Relaxed crystal structures

Cu2CdGeTe2Se2 (C2), relaxed in r2SCAN:
{"group": "C2", "cell": {"a": 12.909, "b": 5.984, "c": 5.971, "beta": 116.61}, "sites": [["Cu", "4c", 0.25, 0, 0.276], ["Cd", "2a", 0, 0.4903, 0], ["Ge", "2b", 0, 0.0275, 0.5], ["Te", "4c", 0.1398, 0.7746, 0.8707], ["Se", "4c", 0.1334, 0.2413, 0.3981]]}

Cu2HgGeSe2S2 (C2), relaxed in r2SCAN:
{"group": "C2", "cell": {"a": 12.11, "b": 5.64, "c": 5.656, "beta": 117.1}, "sites": [["Cu", "4c", 0.2505, 0, 0.2803], ["Hg", "2a", 0, 0.5024, 0], ["Ge", "2b", 0, 0.0176, 0.5], ["Se", "4c", 0.1398, 0.7805, 0.8652], ["S", "4c", 0.1323, 0.234, 0.4036]]}

Cu2CdGeTe2Se2 (Fmm2), relaxed in r2SCAN:
{"group": "Fmm2", "cell": {"a": 8.493, "b": 8.446, "c": 11.515}, "sites": [["Cu", "8b", 0.25, 0.25, 0.273], ["Cd", "4a", 0, 0, -0.0004], ["Ge", "4a", 0, 0, 0.5051], ["Te", "8d", 0.2624, 0, 0.1483], ["Se", "8c", 0, 0.2715, 0.8753]]}
